Relaxed surfaces of GdYFe2O6 (Pmc21)

Miller indices refer to the conventional cell with roughly a = 7.8 Å, b = 5.4 Å, c = 5.7 Å. A slab's termination, or an adsorbate's site, needn't be the most stable one. Unless it was free, the lattice is the bulk crystal's, which may come from another functional.

A (010) slab (8 Fe, 4 Gd, 24 O and 4 Y atoms), relaxed in r2SCAN:
40
Lattice="5.6116 0 0 -0.0064 7.6287 0 0 0 25.3838" pbc="T T F"
O 1.289 1.771 7.899
O 1.283 5.855 7.893
O 3.058 3.814 8.317
Gd 0.159 7.624 8.633
Fe 2.983 5.676 8.75
Fe 2.987 1.954 8.756
Y 0.716 3.814 8.774
O 3.452 0 8.945
O 4.834 2.32 9.768
O 4.834 5.309 9.766
O 2.086 2.307 10.438
O 2.082 5.323 10.433
O 0.615 -0.001 10.777
Y 3.596 3.819 11.221
Gd 2.852 0.003 11.4
Fe 0.355 1.919 11.391
Fe 0.356 5.711 11.39
O 0.155 3.815 11.973
O 4.318 1.449 12.41
O 4.31 6.177 12.406
O 1.512 1.449 12.974
O 1.504 6.176 12.978
O 2.961 3.815 13.412
Gd 0.047 0.003 13.984
Fe 3.161 1.918 13.993
Fe 3.162 5.712 13.994
Y 0.79 3.819 14.163
O 3.421 -0.001 14.608
O 4.892 2.306 14.947
O 4.888 5.323 14.951
O 2.028 2.32 15.616
O 2.028 5.31 15.618
O 0.646 -0.001 16.441
Fe 0.182 1.954 16.628
Y 3.522 3.813 16.608
Fe 0.177 5.676 16.635
Gd 2.965 7.624 16.752
O 0.253 3.815 17.067
O 4.095 1.771 17.485
O 4.089 5.854 17.491

A (010) slab with OH added as an adsorbate (8 Fe, 4 Gd, 1 H, 25 O and 4 Y atoms, net moment 1 μB), relaxed in r2SCAN with the first 27 atoms held:
42
Lattice="5.6116 0 0 -0.0064 7.6287 0 0 0 25.3838" pbc="T T F"
O 1.289 1.771 6.649
O 1.283 5.855 6.643
O 3.058 3.814 7.067
Gd 0.159 7.624 7.383
Fe 2.987 1.954 7.506
Y 0.716 3.814 7.524
Fe 2.983 5.676 7.5
O 3.452 0 7.695
O 4.834 2.32 8.518
O 4.834 5.309 8.516
O 2.086 2.307 9.188
O 2.082 5.323 9.183
O 0.615 -0.001 9.527
Y 3.596 3.819 9.971
Gd 2.852 0.003 10.15
Fe 0.355 1.919 10.141
Fe 0.356 5.711 10.14
O 0.155 3.815 10.723
O 4.318 1.449 11.16
O 4.31 6.177 11.156
O 1.512 1.449 11.724
O 1.504 6.176 11.728
O 2.961 3.815 12.162
Gd 0.047 0.003 12.734
Fe 3.161 1.918 12.743
Fe 3.162 5.712 12.744
Y 0.79 3.819 12.913
O 3.393 7.621 13.369
O 4.923 2.334 13.732
O 4.858 5.275 13.667
O 2.084 2.31 14.393
O 1.999 5.281 14.455
O 0.626 7.475 14.964
Y 3.642 3.765 15.299
Fe 0.281 5.691 15.31
Fe 0.387 1.963 15.546
Gd 3.013 0.142 15.588
O 0.273 3.956 15.812
O 4.333 5.945 16.151
O 4.277 1.821 16.255
O 1.585 1.376 16.996
H 1.061 1.17 17.773

A (010) slab with OH added as an adsorbate (8 Fe, 4 Gd, 1 H, 25 O and 4 Y atoms, net moment 1 μB), relaxed in r2SCAN with the first 27 atoms held:
42
Lattice="5.6116 0 0 -0.0064 7.6287 0 0 0 25.3838" pbc="T T F"
O 1.289 1.771 6.649
O 1.283 5.855 6.643
O 3.058 3.814 7.067
Gd 0.159 7.624 7.383
Fe 2.987 1.954 7.506
Y 0.716 3.814 7.524
Fe 2.983 5.676 7.5
O 3.452 0 7.695
O 4.834 2.32 8.518
O 4.834 5.309 8.516
O 2.086 2.307 9.188
O 2.082 5.323 9.183
O 0.615 -0.001 9.527
Y 3.596 3.819 9.971
Gd 2.852 0.003 10.15
Fe 0.355 1.919 10.141
Fe 0.356 5.711 10.14
O 0.155 3.815 10.723
O 4.318 1.449 11.16
O 4.31 6.177 11.156
O 1.512 1.449 11.724
O 1.504 6.176 11.728
O 2.961 3.815 12.162
Gd 0.047 0.003 12.734
Fe 3.161 1.918 12.743
Fe 3.162 5.712 12.744
Y 0.79 3.819 12.913
O 3.399 0.007 13.369
O 4.862 2.355 13.663
O 4.918 5.296 13.736
O 2.085 5.322 14.398
O 1.998 2.351 14.45
O 0.631 0.153 14.965
Fe 0.284 1.939 15.304
Y 3.643 3.863 15.297
Fe 0.386 5.667 15.553
Gd 3.013 7.479 15.589
O 0.276 3.675 15.809
O 4.337 1.685 16.148
O 4.274 5.803 16.261
O 1.577 6.259 17.003
H 1.052 6.482 17.775

A (010) slab (8 Fe, 4 Gd, 24 O and 4 Y atoms), relaxed in HSE06+D4 with the first 27 atoms held:
40
Lattice="5.6116 0 0 -0.0064 7.6287 0 0 0 25.3838" pbc="T T F"
O 1.289 1.771 6.649
O 1.283 5.855 6.643
O 3.058 3.814 7.067
Gd 0.159 7.624 7.383
Fe 2.987 1.954 7.506
Y 0.716 3.814 7.524
Fe 2.983 5.676 7.5
O 3.452 0 7.695
O 4.834 2.32 8.518
O 4.834 5.309 8.516
O 2.086 2.307 9.188
O 2.082 5.323 9.183
O 0.615 -0.001 9.527
Y 3.596 3.819 9.971
Gd 2.852 0.003 10.15
Fe 0.355 1.919 10.141
Fe 0.356 5.711 10.14
O 0.155 3.815 10.723
O 4.318 1.449 11.16
O 4.31 6.177 11.156
O 1.512 1.449 11.724
O 1.504 6.176 11.728
O 2.961 3.815 12.162
Gd 0.047 0.003 12.734
Fe 3.161 1.918 12.743
Fe 3.162 5.712 12.744
Y 0.79 3.819 12.913
O 3.429 0 13.359
O 4.901 2.307 13.683
O 4.897 5.324 13.686
O 2.028 2.33 14.358
O 2.028 5.3 14.361
O 0.658 0 15.172
Y 3.525 3.814 15.331
Fe 0.175 1.956 15.36
Fe 0.172 5.675 15.365
Gd 2.965 7.626 15.488
O 0.228 3.815 15.794
O 4.093 1.768 16.209
O 4.089 5.859 16.214

A (010) slab with OH added as an adsorbate (8 Fe, 4 Gd, 1 H, 25 O and 4 Y atoms, net moment 1 μB), relaxed in HSE06+D4 with the first 27 atoms held:
42
Lattice="5.6116 0 0 -0.0064 7.6287 0 0 0 25.3838" pbc="T T F"
O 1.289 1.771 6.649
O 1.283 5.855 6.643
O 3.058 3.814 7.067
Gd 0.159 7.624 7.383
Fe 2.987 1.954 7.506
Y 0.716 3.814 7.524
Fe 2.983 5.676 7.5
O 3.452 0 7.695
O 4.834 2.32 8.518
O 4.834 5.309 8.516
O 2.086 2.307 9.188
O 2.082 5.323 9.183
O 0.615 -0.001 9.527
Y 3.596 3.819 9.971
Gd 2.852 0.003 10.15
Fe 0.355 1.919 10.141
Fe 0.356 5.711 10.14
O 0.155 3.815 10.723
O 4.318 1.449 11.16
O 4.31 6.177 11.156
O 1.512 1.449 11.724
O 1.504 6.176 11.728
O 2.961 3.815 12.162
Gd 0.047 0.003 12.734
Fe 3.161 1.918 12.743
Fe 3.162 5.712 12.744
Y 0.79 3.819 12.913
O 3.41 0.007 13.371
O 4.874 2.362 13.653
O 4.929 5.294 13.731
O 2 2.364 14.438
O 2.092 5.322 14.388
O 0.641 0.166 14.951
Fe 0.283 1.94 15.285
Y 3.651 3.864 15.266
Fe 0.383 5.663 15.532
Gd 3.022 7.462 15.574
O 0.264 3.661 15.788
O 4.354 1.677 16.119
O 4.275 5.793 16.238
O 1.569 6.249 16.976
H 1.062 6.455 17.761

A (211) slab (16 Fe, 8 Gd, 48 O and 8 Y atoms), relaxed in r2SCAN with the first 32 atoms held:
80
Lattice="7.7177 0 0 -0.4473 10.8458 0 0 0 25.8364" pbc="T T F"
O 3.299 4.502 10.979
Gd 3.218 2.003 11.333
Gd 6.949 1.907 11.428
O 3.108 9.297 11.54
O 6.934 10.489 11.545
Fe 1.389 4.496 11.57
Fe 5.241 4.491 11.575
Fe 1.163 9.889 11.555
Fe 5.028 9.894 11.55
Y 3.552 7.055 11.7
Y 7.278 6.955 11.799
O 7.188 4.499 12.169
O 1.626 6.239 12.506
O 4.932 2.826 12.637
O 5.55 8.229 12.596
O 2.115 0.592 12.727
O 4.675 5.629 13.11
O 1.913 3.432 13.225
O 0.846 8.811 13.205
O 5.228 0.031 13.282
O 7.379 1.763 13.689
Gd 6.851 10.11 14.043
Gd 2.864 10.014 14.138
O 7.188 6.558 14.25
Fe 1.604 1.753 14.284
Fe 5.469 1.758 14.28
Fe 1.39 7.155 14.26
Fe 5.243 7.151 14.264
O 3.297 7.75 14.255
Y -0.086 4.317 14.41
Y 3.64 4.217 14.509
O 3.551 1.76 14.879
O 4.869 0.114 7.847
O 1.085 3.628 7.889
O 4.879 5.429 7.96
O 1.274 9.02 8.019
O 7.007 7.059 8.337
Gd 6.966 4.705 8.635
Fe 5.203 1.565 8.849
Gd 2.984 4.656 8.758
O 7.279 1.262 8.897
Fe 1.346 2.028 8.868
Fe 5.175 7.072 8.916
Fe 1.089 7.397 8.949
O 3.337 2.373 8.953
Y 3.143 9.722 9.042
Y 7.18 9.912 9.023
O 3.107 7.215 9.295
O 5.259 8.896 9.703
O 1.916 0.181 9.904
O 0.913 5.613 9.914
O 5.777 3.32 9.965
O 0.525 8.412 10.476
O 4.968 0.679 10.563
O 1.138 2.814 10.623
O 5.531 6.167 10.594
O 5.708 3.459 15.17
O 1.875 5.515 15.239
O 1.326 0.098 15.27
O 5.826 8.641 15.371
O 5.93 0.624 15.92
O 1.024 2.913 15.873
O 4.926 6.015 15.932
O 1.167 8.242 16.071
O 3.308 9.91 16.618
Gd 3.267 7.353 16.813
O 3.495 3.843 16.873
Fe 5.501 4.192 16.938
O 7.283 4.92 16.904
Gd 7.015 7.151 16.859
Fe 5.321 9.677 16.908
Fe 1.248 10.05 16.938
Fe 1.632 4.63 16.958
Y 3.877 1.58 17.062
Y 7.596 1.512 17.167
O 7.125 10.052 17.499
O 1.969 0.879 17.847
O 5.765 2.567 17.895
O 1.832 6.144 17.937
O 5.162 8.061 17.859

A (001) slab (8 Fe, 4 Gd, 24 O and 4 Y atoms), relaxed in r2SCAN with the first 16 atoms held:
40
Lattice="5.2984 0 0 0 7.6287 0 0 0 26.0041" pbc="T T F"
Gd 4.067 0.006 11.227
O 0.734 3.822 11.378
Fe 1.32 1.93 11.607
Fe 1.32 5.713 11.602
O 1.867 0.008 11.787
Y 3.877 3.821 11.991
O 5 1.517 12.701
O 5.002 6.13 12.702
O 2.357 2.359 13.304
O 2.356 5.286 13.302
Gd 1.232 0.009 14.033
O 4.564 3.824 14.184
Fe 3.978 1.933 14.413
Fe 3.978 5.715 14.408
O 3.431 0.011 14.592
Y 1.421 3.823 14.796
O 2.193 2.088 7.958
O 2.188 5.547 7.955
Gd 1.415 0.002 8.525
O 4.497 3.82 8.54
O 3.625 0.005 8.888
Fe 3.836 2.048 8.888
Fe 3.833 5.592 8.882
Y 1.32 3.816 9.086
O 0.256 1.516 9.901
O 0.254 6.125 9.901
O 2.95 2.332 10.575
O 2.95 5.31 10.573
O 0.305 1.551 15.45
O 0.302 6.099 15.454
O 2.907 2.338 16.106
O 2.908 5.31 16.105
Gd 3.981 0.004 16.947
Fe 1.185 1.807 17.136
O 0.97 3.824 17.087
Fe 1.185 5.843 17.138
Y 4.096 3.823 17.424
O 1.808 0.011 17.45
O 4.835 1.792 18.073
O 4.836 5.853 18.077

A (201) slab (16 Fe, 8 Gd, 48 O and 8 Y atoms), relaxed in r2SCAN with the first 32 atoms held:
80
Lattice="5.2984 0 0 0 13.5757 0 0 0 27.6357" pbc="T T F"
Fe 3.978 6.374 11.462
Fe 3.978 13.14 11.486
O 1.867 3.12 11.576
Y 3.877 10.075 11.692
O 0.297 0.708 11.76
O 2.942 8.018 12.062
O 0.299 7.046 12.42
O 2.942 0.729 12.795
Gd 1.232 4.977 12.839
O 4.564 11.89 12.923
Fe 1.32 8.695 13.039
Fe 1.32 1.885 13.062
O 3.431 5.441 13.152
O 5.002 3.029 13.337
Y 1.421 12.396 13.269
O 2.357 10.339 13.639
O 5 9.367 13.997
O 2.356 3.05 14.371
Gd 4.067 7.298 14.416
O 0.734 0.635 14.5
Fe 3.978 4.206 14.639
Fe 3.978 11.016 14.616
O 1.867 7.762 14.729
Y 3.877 1.141 14.845
O 0.297 5.35 14.913
O 2.942 12.66 15.216
O 0.299 11.687 15.573
O 2.942 5.371 15.948
Gd 1.232 9.619 15.992
O 4.564 2.956 16.077
Fe 1.32 6.527 16.216
Fe 1.32 13.337 16.192
O 4.803 0.282 7.751
O 2.814 7.353 8.042
Gd 4.071 11.855 8.166
O 0.651 5.059 8.276
O 0.059 9.877 8.388
Fe 4.067 1.799 8.479
O 1.935 12.083 8.463
Y 3.891 5.435 8.629
Fe 4.033 8.597 8.574
O 3.053 3.35 8.83
O 0.284 2.385 9.399
O 2.869 9.646 9.648
Gd 1.2 0.288 9.704
Fe 1.288 4.031 9.657
O 4.685 7.304 9.812
Fe 1.278 10.785 9.769
O 3.371 0.821 10.014
Y 1.526 7.67 10.038
O 4.983 12.007 10.161
O 2.415 5.691 10.47
O 4.997 4.755 10.853
O 2.354 11.979 11.223
Gd 4.046 2.713 11.314
O 0.711 9.544 11.255
Y 1.406 3.412 16.356
O 3.405 10.117 16.411
O 5.006 7.687 16.496
O 2.353 1.379 16.785
O 5.072 0.442 17.182
O 2.354 7.641 17.515
O 0.676 5.26 17.65
Gd 4.164 12.038 17.677
O 1.977 12.342 17.84
Fe 3.937 8.87 17.917
Fe 3.96 2.099 17.966
Y 3.841 5.828 17.98
O 0.209 10.008 18.088
O 2.938 3.738 18.244
O 0.406 2.784 18.833
Gd 1.253 0.682 19.087
Fe 1.38 11.061 19.133
Fe 1.421 4.328 19.176
O 4.604 7.555 19.211
O 3.372 0.988 19.328
O 2.679 9.747 19.306
Y 1.411 7.815 19.457
O 0.195 12.311 19.71
O 2.172 5.851 19.877

A (100) slab (16 Fe, 8 Gd, 48 O and 8 Y atoms), relaxed in r2SCAN:
80
Lattice="5.6116 0 0 0 10.5969 0 0 0 30.6389" pbc="T T F"
O 0.594 7.087 7.613
O 3.4 8.809 7.613
Gd 2.765 6.753 7.977
Gd 5.571 9.143 7.977
O 4.401 0.329 9.16
O 1.595 4.971 9.16
O 4.183 5.544 9.225
O 1.377 10.352 9.225
Fe 0.303 6.315 9.451
Fe 3.109 9.581 9.451
Fe 0.37 1.316 9.773
Fe 3.175 3.983 9.773
O 2.115 7.699 9.915
O 4.921 8.197 9.914
O 1.953 2.434 10.154
O 4.758 2.865 10.154
O 0.135 6.033 11.446
Y 3.573 6.81 11.429
Y 0.767 9.085 11.428
O 2.941 9.863 11.446
Y 3.516 1.427 11.535
Y 0.711 3.872 11.535
O 0.131 0.682 11.569
O 2.936 4.617 11.569
O 2.044 7.667 12.906
O 4.849 8.229 12.906
O 2.051 2.367 13.013
O 4.857 2.932 13.013
Fe 0.356 1.307 13.425
Fe 3.162 3.992 13.425
Fe 0.352 6.606 13.368
Fe 3.157 9.29 13.368
O 4.255 0.294 13.812
O 1.45 5.005 13.812
O 4.283 5.585 13.832
O 1.477 10.311 13.832
Gd 2.787 1.235 15.327
O 0.538 1.87 15.35
O 3.344 3.429 15.35
Gd 5.593 4.064 15.327
Gd 2.787 6.534 15.311
O 0.538 7.167 15.288
O 3.344 8.729 15.288
Gd 5.593 9.362 15.311
O 4.282 0.285 16.805
O 1.476 5.015 16.805
O 4.253 5.59 16.826
O 1.447 10.306 16.826
Fe 0.348 6.603 17.212
Fe 3.154 9.293 17.212
Fe 0.343 1.308 17.271
Fe 3.149 3.991 17.271
O 2.045 7.665 17.625
O 4.851 8.231 17.625
O 2.037 2.368 17.735
O 4.843 2.931 17.735
O 0.125 5.979 19.07
Y 3.51 6.725 19.1
Y 0.705 9.171 19.1
O 2.931 9.917 19.07
O 0.129 0.733 19.196
Y 3.568 1.516 19.217
Y 0.762 3.783 19.217
O 2.935 4.566 19.196
O 1.948 7.734 20.482
O 4.754 8.162 20.482
O 2.106 2.399 20.727
O 4.912 2.9 20.726
Fe 0.366 6.616 20.863
Fe 3.172 9.28 20.863
Fe 0.299 1.008 21.193
Fe 3.104 4.29 21.193
O 4.174 0.244 21.416
O 1.368 5.055 21.415
O 4.397 5.63 21.486
O 1.591 10.266 21.486
Gd 2.752 1.45 22.663
Gd 5.558 3.849 22.663
O 0.581 1.791 23.025
O 3.387 3.508 23.025
